Relaxed structures from a DFT study of randomly placed Al atoms on Cu sites in CuAl (C2/m); 6.0 per 100 lattice sites, or 12% of the Cu sites

They can include metastable forms, forms that only their symmetry keeps from distorting, and reference structures, such as a clean host or a free molecule. Many lattices were held, and may come from another functional. Learned potentials proposed many of the starting structures, and made any amorphous part.

A periodic cell (112 Al and 88 Cu atoms), relaxed in PBEsol with the lattice free:
200
Lattice="-1.8808 6.1869 11.4429 3.9159 12.2526 -5.6663 -14.1043 2.0547 -5.6933" pbc="T T T"
Al -10.119 10.214 -8.761
Al -10.145 14.335 -8.729
Al -8.245 12.29 -8.387
Cu -10.245 8.177 -7.055
Cu -11.898 6.129 -7.015
Cu -11.891 10.237 -7.008
Al -4.278 10.215 -6.985
Cu -10.255 12.286 -7.03
Cu -4.286 14.251 -7.049
Cu -10.257 16.384 -7.006
Al -5.955 12.298 -6.895
Al -9.541 6.117 -5.771
Al -12.651 4.095 -5.686
Cu -8.092 8.148 -5.746
Al -12.628 8.19 -5.732
Al -9.573 10.236 -5.742
Al -2.037 10.168 -5.67
Cu -8.109 12.29 -5.67
Al -9.599 14.328 -5.669
Al -3.568 8.051 -5.612
Cu -8.142 16.343 -5.646
Al -6.771 10.173 -5.486
Al -0.633 12.34 -5.533
Al -3.499 12.375 -5.522
Al -6.715 14.396 -5.518
Cu -11.979 2.059 -4.356
Cu -10.322 4.095 -4.441
Cu -11.966 6.146 -4.387
Cu -10.264 8.184 -4.445
Cu -11.922 10.238 -4.368
Cu -4.245 10.224 -4.363
Cu -10.313 12.29 -4.377
Cu -4.271 6.114 -4.342
Cu -5.917 8.168 -4.323
Cu 0.038 10.215 -4.291
Cu -5.97 12.269 -4.28
Cu 1.721 12.26 -4.335
Cu -11.979 14.322 -4.285
Cu -4.352 14.311 -4.269
Cu -10.341 16.344 -4.297
Al -8.04 8.241 -3.17
Al -8.068 4.018 -3.132
Al -2.031 6.132 -3.056
Al -2.063 14.24 -3.09
Al -8.072 12.293 -3.027
Al -8.081 16.374 -3.014
Al -10.101 2.106 -2.881
Al -10.116 6.122 -2.93
Al -2.018 10.238 -2.928
Al -10.066 10.295 -2.869
Al -4.041 4.088 -2.835
Al -12.082 8.206 -2.8
Al -4.068 8.203 -2.799
Al 1.938 10.224 -2.788
Al -4.077 12.27 -2.776
Al -10.086 14.321 -2.811
Al 1.945 14.311 -2.759
Al -4.174 16.39 -2.794
Al -10.094 18.426 -2.768
Al -6.079 6.128 -2.744
Al -6.072 2.074 -2.612
Al -12.087 4.085 -2.622
Al -0.066 8.157 -2.604
Al -6.067 10.257 -2.554
Al -12.075 12.308 -2.584
Al -0.052 12.276 -2.553
Al -6.117 14.309 -2.524
Al -12.104 16.386 -2.549
Cu -3.787 1.999 -1.296
Cu -9.819 4.138 -1.293
Cu -2.148 4.084 -1.339
Al -8.207 6.135 -1.285
Cu -3.84 6.141 -1.302
Cu -2.17 8.161 -1.35
Cu -8.213 10.186 -1.335
Cu -9.848 12.287 -1.254
Cu -2.155 12.304 -1.305
Cu 2.188 12.272 -1.254
Cu -8.216 14.325 -1.311
Cu -9.858 16.383 -1.266
Cu -8.218 18.44 -1.293
Al -9.871 8.22 -1.211
Cu -3.822 10.287 -1.23
Cu -3.802 14.363 -1.244
Al -2.197 16.354 -1.246
Al -1.39 10.157 -0.088
Cu -5.993 2.087 -0.01
Al -4.424 4.02 0.017
Cu 0.011 4.118 -0.011
Al -5.974 6.115 0.015
Al -1.445 6.139 -0.049
Cu -12.034 8.219 0.017
Cu 0.027 8.153 -0.04
Al -4.475 8.286 0.037
Al -7.549 12.29 0.027
Al -4.712 12.32 -0.003
Cu -12.05 12.372 0.04
Cu -6.077 14.347 0.047
Al -10.594 14.359 0.05
Al -7.547 16.393 0.003
Al -1.409 2.122 0.128
Al -7.53 3.969 0.08
Al -13.487 6.079 0.141
Al 1.475 10.221 0.054
Cu -6.045 10.278 0.051
Cu -0.018 12.239 0.09
Al -1.327 14.303 0.067
Al 1.491 14.32 0.07
Cu -12.059 16.373 0.052
Al -4.706 16.379 0.107
Al -10.611 18.44 0.054
Al -10.696 6.106 0.177
Al -7.43 8.308 0.192
Al -13.366 10.334 0.222
Al -10.598 10.353 0.17
Cu -2.174 4.142 1.333
Cu -8.179 6.169 1.334
Cu -14.236 8.226 1.32
Cu -2.185 8.204 1.295
Al -2.274 12.261 1.268
Cu -8.271 14.354 1.335
Cu -2.229 16.332 1.322
Cu -3.834 2.069 1.417
Cu -9.912 4.135 1.407
Cu -3.913 6.167 1.367
Cu -9.9 8.213 1.403
Cu -8.266 10.289 1.396
Cu -3.884 10.321 1.423
Cu -9.906 12.353 1.427
Cu -3.879 14.298 1.405
Cu -9.94 16.408 1.379
Cu -8.283 18.456 1.351
Al 0.074 8.252 2.515
Al 0.067 4.001 2.581
Al -6.015 14.271 2.612
Al 0.008 16.315 2.632
Al -6.022 18.51 2.574
Al -12.002 8.231 2.679
Al -6.014 10.285 2.663
Al -12.006 12.287 2.662
Al 0.084 12.301 2.725
Al -5.954 6.228 2.75
Al -2.007 6.171 2.816
Al -8.103 16.393 2.839
Al -8.036 8.217 2.938
Al -1.989 10.243 2.894
Al -14.054 10.276 2.927
Al -8.045 12.33 2.909
Al -13.983 14.359 2.899
Al -2.116 18.423 2.939
Al -3.954 4.099 3.023
Al -4.038 8.261 2.977
Al -2.026 14.368 2.958
Al -4.03 16.371 2.991
Al -10.036 6.192 3.114
Al -10.046 10.276 3.142
Al -10.06 14.353 3.098
Al -4.047 12.305 3.211
Cu -1.682 4.164 4.396
Al -0.018 6.146 4.415
Cu -7.757 6.157 4.446
Cu -13.791 8.233 4.443
Cu -6.079 8.235 4.392
Cu -0.083 10.192 4.365
Cu -12.141 10.262 4.376
Cu -7.797 10.272 4.424
Cu -6.156 12.346 4.371
Cu -1.75 12.292 4.402
Cu -7.77 14.425 4.439
Cu -0.097 14.351 4.389
Al -1.689 8.221 4.508
Cu -1.756 16.424 4.478
Al -0.114 18.409 4.51
Cu -3.946 4.107 5.657
Cu -9.985 6.197 5.691
Al -11.434 8.236 5.707
Cu -9.973 10.268 5.733
Al -5.549 10.367 5.719
Al 0.564 12.305 5.733
Al -2.548 6.072 5.838
Al -8.522 8.235 5.781
Al -3.994 8.292 5.76
Al -8.509 12.314 5.752
Cu -3.959 12.315 5.775
Al -2.371 14.264 5.8
Cu 2.007 18.431 5.758
Al -5.454 6.179 5.863
Al -2.463 10.397 5.851
Al 0.639 16.304 5.896
Cu -1.786 4.095 7.102
Cu -7.832 6.172 7.063
Cu -6.138 8.248 7.09
Cu -1.852 8.219 7.095
Cu -7.831 10.268 7.121
Cu -0.166 10.273 7.074
Cu -0.144 14.329 7.123
Cu -1.799 12.325 7.178
Al -3.873 8.284 8.478
Al -1.884 6.15 8.765
Al -1.93 10.322 8.854

A periodic cell (112 Al and 88 Cu atoms), relaxed in PBEsol with the lattice free:
200
Lattice="10.0164 -6.1545 -5.7345 -3.9682 -12.2807 5.6957 -10.1517 -2.0488 -11.3311" pbc="T T T"
Al -0.051 -8.227 -14.405
Al -2.153 -10.263 -14.159
Al -2.203 -14.321 -14.105
Al -4.198 -8.184 -13.901
Cu -0.218 -10.29 -12.775
Cu -0.141 -6.155 -12.776
Cu -1.892 -12.282 -12.653
Cu -1.893 -8.187 -12.675
Cu -6.263 -4.13 -12.743
Al 0.45 -8.333 -11.465
Al 3.477 -8.225 -11.54
Al -2.81 -6.157 -11.458
Al -5.545 -14.332 -11.362
Cu -4.109 -12.284 -11.358
Al 0.418 -12.305 -11.387
Al -5.579 -10.253 -11.375
Cu 1.953 -10.276 -11.4
Cu -4.145 -8.218 -11.355
Al -5.621 -6.158 -11.398
Al -8.653 -4.096 -11.358
Cu -4.101 -20.449 -11.322
Cu -4.071 -16.349 -11.34
Al -2.638 -14.32 -11.314
Al -2.666 -10.24 -11.331
Al -0.352 -6.143 -10.212
Cu -6.314 -16.395 -10.05
Cu -0.316 -14.325 -10.061
Cu -6.318 -12.3 -10.095
Cu -0.338 -10.253 -10.094
Cu -6.36 -8.219 -10.058
Cu -1.937 -16.381 -10.032
Cu -7.984 -14.359 -9.989
Cu -1.971 -12.28 -10.004
Cu -8.006 -10.248 -10.001
Cu -1.987 -8.145 -10.046
Cu -8.037 -6.148 -10.017
Cu -6.35 -4.117 -10.05
Al -4.045 -16.336 -8.765
Al 1.955 -14.329 -8.802
Al -4.087 -12.288 -8.762
Al 1.878 -10.318 -8.765
Al -4.086 -8.296 -8.81
Al -4.08 -4.082 -8.821
Al -10.095 -10.194 -8.699
Al -10.117 -6.166 -8.704
Al 1.96 -6.072 -8.699
Al -0.027 -16.392 -8.589
Al -0.063 -12.285 -8.559
Al -0.149 -8.229 -8.556
Al -6.151 -6.174 -8.613
Al -6.058 -18.399 -8.51
Al -2.086 -18.422 -8.491
Al -6.109 -14.327 -8.515
Al -6.129 -10.274 -8.513
Al -8.151 -12.296 -8.43
Al -8.114 -16.402 -8.293
Al -2.088 -14.317 -8.314
Al -2.103 -10.298 -8.303
Al -8.143 -8.192 -8.295
Al 4.019 -8.137 -8.332
Al -2.093 -6.148 -8.302
Al -8.141 -4.117 -8.309
Cu 0.128 -18.44 -7.065
Cu 1.857 -16.344 -7.09
Cu -4.192 -14.28 -7.084
Cu -4.207 -10.234 -7.059
Cu 7.879 -6.158 -7.061
Cu -5.83 -16.416 -6.994
Cu 0.188 -14.304 -7.037
Cu -10.155 -12.296 -6.998
Cu -5.9 -12.284 -6.979
Cu 1.813 -12.268 -7.045
Cu 0.181 -10.175 -6.976
Cu -10.244 -8.165 -7.022
Cu -5.842 -8.179 -7.037
Al 1.829 -8.207 -6.972
Al -4.256 -6.181 -6.952
Cu 0.175 -6.217 -6.98
Cu -5.834 -4.162 -7.031
Cu 1.824 -4.091 -7.046
Cu -4.144 -2.092 -7.05
Cu -11.886 -14.333 -6.949
Cu -11.891 -10.234 -6.945
Cu 6.255 -8.235 -6.92
Al -0.503 -16.37 -5.823
Al -3.494 -16.25 -5.81
Al 2.57 -14.326 -5.761
Al -0.631 -12.203 -5.806
Al -6.816 -6.245 -5.813
Al 5.298 -6.147 -5.792
Al -2.022 -18.446 -5.745
Cu -8.088 -16.374 -5.701
Al -9.609 -14.416 -5.691
Al -6.515 -14.423 -5.682
Cu -2 -14.3 -5.676
Al -8.057 -12.295 -5.68
Al -3.515 -12.279 -5.72
Cu 3.966 -12.272 -5.67
Cu -2.07 -10.252 -5.701
Al -9.633 -10.175 -5.68
Al -6.534 -10.159 -5.662
Cu -8.125 -8.249 -5.665
Cu 3.947 -8.202 -5.704
Cu -2.088 -6.171 -5.73
Al -0.513 -4.174 -5.666
Al -12.624 -12.273 -5.639
Al 2.529 -10.325 -5.559
Al 5.361 -10.242 -5.593
Al -3.507 -8.281 -5.58
Al -0.694 -8.211 -5.585
Al 2.533 -6.06 -5.582
Al -3.438 -4.117 -5.583
Al 7.741 -6.116 -4.502
Cu 1.725 -16.322 -4.374
Cu -4.235 -14.322 -4.405
Al 0.091 -14.296 -4.378
Cu 1.707 -12.351 -4.356
Cu -10.214 -12.292 -4.378
Cu 6.136 -12.312 -4.356
Cu 7.772 -10.214 -4.386
Cu 1.772 -8.201 -4.4
Cu -4.347 -6.128 -4.359
Al -5.975 -4.16 -4.391
Cu 1.766 -4.054 -4.367
Cu -4.252 -2.05 -4.389
Cu 0.062 -18.422 -4.337
Cu -5.92 -16.459 -4.32
Cu -11.958 -14.339 -4.306
Cu -5.968 -12.28 -4.32
Cu -4.294 -10.275 -4.342
Cu 0.099 -10.258 -4.319
Cu -5.971 -8.132 -4.323
Cu 6.127 -8.141 -4.337
Cu 0.102 -6.181 -4.335
Al -2.042 -6.175 -3.184
Al 4.022 -12.265 -3.081
Al -2.016 -10.277 -3.123
Al 4.019 -8.204 -3.07
Al 4.021 -4.106 -3.079
Al 3.973 -16.38 -3.029
Al -2.057 -14.312 -2.987
Al -2.013 -2.023 -2.957
Al 2.025 -18.433 -2.879
Al -10.037 -14.325 -2.858
Al -7.997 -12.266 -2.925
Al -4.097 -8.185 -2.859
Al -4.041 -16.36 -2.819
Al -6.082 -14.347 -2.76
Al 2.059 -14.333 -2.794
Al -4.04 -12.297 -2.849
Al 1.992 -10.253 -2.829
Al 1.99 -6.152 -2.841
Al -4.067 -4.062 -2.78
Al 0.018 -8.218 -2.66
Al -0.009 -4.104 -2.689
Al 5.997 -14.276 -2.569
Al -6.071 -10.215 -2.602
Al 5.987 -10.231 -2.62
Al 0 -16.403 -2.543
Al -0.014 -12.227 -2.53
Al -6.081 -6.213 -2.505
Cu 3.912 -14.311 -1.351
Cu -2.14 -12.257 -1.351
Cu 3.892 -10.248 -1.383
Cu 3.86 -6.16 -1.368
Cu 2.246 -16.395 -1.254
Cu -3.862 -14.348 -1.296
Cu 2.255 -12.299 -1.294
Cu -3.754 -10.165 -1.32
Cu 2.233 -8.206 -1.315
Cu -3.752 -6.118 -1.301
Cu 2.215 -4.097 -1.346
Al -2.137 -8.134 -1.219
Al -2.117 -4.217 -1.209
Al 4.675 -16.301 -0.129
Al -4.496 -12.248 -0.108
Al -4.698 -8.099 -0.068
Cu 0.004 -16.338 0.029
Al -6.016 -14.288 -0.011
Al -1.463 -14.313 -0.006
Al 1.483 -14.348 0.034
Cu 0.03 -12.337 0.02
Al -7.595 -12.187 0.022
Al 1.506 -10.262 -0.015
Cu 0.015 -8.22 -0.026
Al 1.512 -6.155 -0.023
Cu 0.022 -4.103 -0.034
Al -1.301 -10.321 0.078
Cu -6.012 -10.234 0.056
Al -1.324 -2.047 0.053
Al -1.251 -6.162 0.419
Cu -2.251 -12.266 1.336
Al -3.874 -10.186 1.314
Cu 2.166 -16.426 1.367
Cu -3.933 -14.305 1.38
Cu -2.249 -8.243 1.379
Al 0.065 -12.324 2.615
Al -1.986 -14.319 2.839
Al -1.9 -10.25 2.907
Al -3.991 -12.301 3.14

A periodic cell (112 Al and 88 Cu atoms), relaxed in PBEsol with the lattice free:
200
Lattice="8.1185 8.191 5.6672 7.9164 0.0126 -11.3713 -8.0939 12.2661 -5.6727" pbc="T T T"
Al -0.144 12.21 -14.48
Al 3.852 12.277 -14.163
Al 3.858 16.368 -14.157
Al 1.882 14.325 -14.078
Al 1.856 10.197 -13.964
Cu 5.766 4.133 -12.664
Cu 4.139 6.172 -12.683
Cu -0.265 10.214 -12.741
Cu 4.179 10.19 -12.721
Cu -1.896 12.281 -12.713
Cu 5.801 12.27 -12.73
Cu 4.096 14.308 -12.658
Cu 5.778 16.363 -12.737
Al 5.767 8.184 -12.641
Al 3.205 8.257 -11.488
Al 6.429 2.056 -11.369
Cu 7.93 4.086 -11.351
Al 0.386 8.181 -11.4
Cu 1.896 10.253 -11.397
Al 3.513 12.173 -11.355
Al 6.449 14.322 -11.4
Cu 7.879 16.367 -11.374
Al 6.432 18.413 -11.397
Cu 1.903 6.148 -11.341
Al 6.616 6.077 -11.268
Al 6.514 10.317 -11.272
Al 0.399 12.156 -11.335
Al 1.97 14.285 -11.327
Al 3.483 16.462 -11.341
Al 4.048 6.159 -10.107
Cu 5.687 8.153 -10.064
Cu -0.231 14.36 -10.098
Cu 5.708 16.373 -10.059
Cu 5.64 4.123 -10.046
Cu -0.317 10.205 -10.029
Cu 4.075 10.17 -10.027
Cu -1.957 12.301 -10.036
Cu 5.748 12.309 -10.022
Cu 4.029 14.309 -9.995
Cu 4.065 18.455 -9.999
Al -4.088 12.25 -8.863
Al 7.973 4.178 -8.801
Al 7.977 8.193 -8.764
Al 1.963 10.208 -8.838
Al 7.964 12.282 -8.751
Al 7.962 16.388 -8.762
Al 1.872 6.134 -8.715
Al 5.875 2.046 -8.602
Al -0.096 8.148 -8.55
Al -0.04 12.315 -8.561
Al 2.006 14.336 -8.579
Al 5.995 6.155 -8.487
Al 5.942 10.212 -8.533
Al 5.946 14.378 -8.542
Al 0.005 16.35 -8.486
Al 5.954 18.412 -8.542
Al 3.88 12.239 -8.358
Al 3.893 4.049 -8.274
Al 9.957 6.188 -8.284
Al -2.151 10.237 -8.347
Al 9.965 10.192 -8.278
Al -2.01 14.272 -8.316
Al 9.955 14.388 -8.265
Al 3.929 16.417 -8.295
Al 3.927 8.218 -8.243
Cu 13.89 8.205 -7.05
Cu 1.786 8.261 -7.065
Cu 7.833 10.292 -7.051
Al 7.808 2.082 -6.983
Cu 1.8 4.108 -7.05
Cu 6.183 4.071 -7.016
Cu 0.14 6.178 -6.96
Cu 7.866 6.151 -7.028
Cu 12.23 6.195 -7.028
Cu 6.217 8.226 -6.994
Cu 12.21 10.219 -7.003
Cu -4.222 10.301 -7.038
Cu 1.812 12.232 -7.026
Cu 7.831 14.289 -7.038
Cu 1.851 16.364 -7.011
Cu 6.191 16.369 -6.984
Al 0.174 10.232 -6.904
Al -5.873 12.223 -6.867
Al 6.181 12.306 -6.876
Cu 0.16 14.31 -6.926
Al 2.499 1.966 -5.839
Al 5.271 1.968 -5.785
Al 2.545 6.221 -5.822
Al 5.394 6.218 -5.785
Al 11.426 12.218 -5.821
Al 8.681 4.239 -5.651
Cu 10.039 6.221 -5.693
Al -3.553 8.198 -5.732
Cu 3.966 8.202 -5.684
Al 8.532 8.194 -5.711
Al 11.475 8.21 -5.686
Cu -2.019 10.204 -5.734
Cu 9.988 10.203 -5.705
Cu 3.992 12.306 -5.711
Al 2.508 14.332 -5.674
Cu -2.072 14.361 -5.695
Cu 3.97 16.415 -5.677
Al 2.498 18.409 -5.723
Al 5.464 18.424 -5.695
Cu 3.974 20.393 -5.75
Cu 3.952 4.1 -5.644
Al 2.616 10.244 -5.637
Al 5.41 10.166 -5.576
Al 8.652 12.282 -5.627
Al -0.58 16.383 -5.649
Al -0.655 8.114 -5.542
Al -3.387 12.207 -5.496
Al -0.612 12.353 -5.542
Al 5.364 14.423 -5.546
Al 1.719 4.1 -4.492
Al 6.149 4.086 -4.44
Cu 7.749 6.137 -4.359
Cu 1.762 8.173 -4.421
Cu 13.804 8.202 -4.41
Cu -4.315 10.205 -4.383
Cu 7.786 10.24 -4.427
Cu 12.115 10.26 -4.365
Cu 1.756 12.274 -4.38
Cu -4.252 14.317 -4.407
Cu 7.767 14.316 -4.41
Cu 1.751 16.377 -4.387
Cu 0.1 6.082 -4.302
Cu 6.122 8.146 -4.317
Cu 0.099 10.219 -4.322
Cu -5.943 12.256 -4.312
Cu 6.112 12.291 -4.33
Cu 0.093 14.359 -4.297
Cu 6.125 16.413 -4.312
Cu 0.096 18.396 -4.311
Al -2.033 6.122 -3.127
Al 10.054 6.158 -3.09
Al 4.016 8.181 -3.084
Al 10.018 10.231 -3.106
Al -2.021 10.31 -3.139
Al 4.015 12.297 -3.087
Al -2.012 14.31 -3.052
Al 4.021 16.366 -3.082
Al 4.001 4.18 -3.017
Al 1.89 2.02 -2.85
Al -4.065 8.173 -2.928
Al 8.017 8.206 -2.862
Al 2.024 10.229 -2.871
Al 8.002 12.278 -2.853
Al 2.011 14.343 -2.88
Al 2.011 18.376 -2.888
Al 1.985 6.156 -2.822
Al 0.022 8.197 -2.669
Al 12.012 8.201 -2.663
Al 5.984 10.236 -2.725
Al 6.007 6.206 -2.562
Al -0.019 12.297 -2.614
Al 6.003 14.325 -2.609
Al -0.031 16.353 -2.612
Al -0.068 4.137 -2.537
Cu 3.883 6.096 -1.361
Cu 9.914 8.161 -1.414
Cu 3.929 10.224 -1.367
Cu 3.876 14.37 -1.393
Al 3.899 2.06 -1.288
Cu 2.232 4.033 -1.272
Cu 8.273 6.116 -1.339
Cu 2.23 8.158 -1.339
Cu 8.213 10.244 -1.318
Cu 2.234 12.278 -1.336
Cu 2.243 16.423 -1.319
Al 1.435 10.154 -0.124
Al 4.593 12.352 -0.128
Al 7.43 12.362 -0.1
Al 1.423 14.403 -0.148
Al 1.519 6.137 0.037
Cu 6.053 6.18 0.006
Al 4.462 8.101 -0.024
Al 7.616 8.112 -0.025
Cu -0.009 8.168 -0.032
Al 6.026 10.174 0.014
Cu 0.058 12.301 -0.002
Cu 6.013 14.356 -0.023
Cu 0.026 20.431 -0.032
Al 4.637 4.189 0.132
Al 1.385 18.318 0.143
Al 1.353 2.082 0.151
Al 2.19 12.276 1.249
Cu 9.862 8.2 1.274
Cu 3.836 10.264 1.289
Cu 8.146 10.287 1.325
Cu 3.779 14.296 1.283
Cu 2.179 4.11 1.371
Cu 3.814 6.15 1.366
Cu 2.152 8.21 1.357
Cu 2.131 16.304 1.351
Al 6.086 6.094 2.607
Al 6.134 10.242 2.747
Al 4.094 8.205 2.807
Al 4.176 12.265 2.817
Al 8.014 8.132 2.981
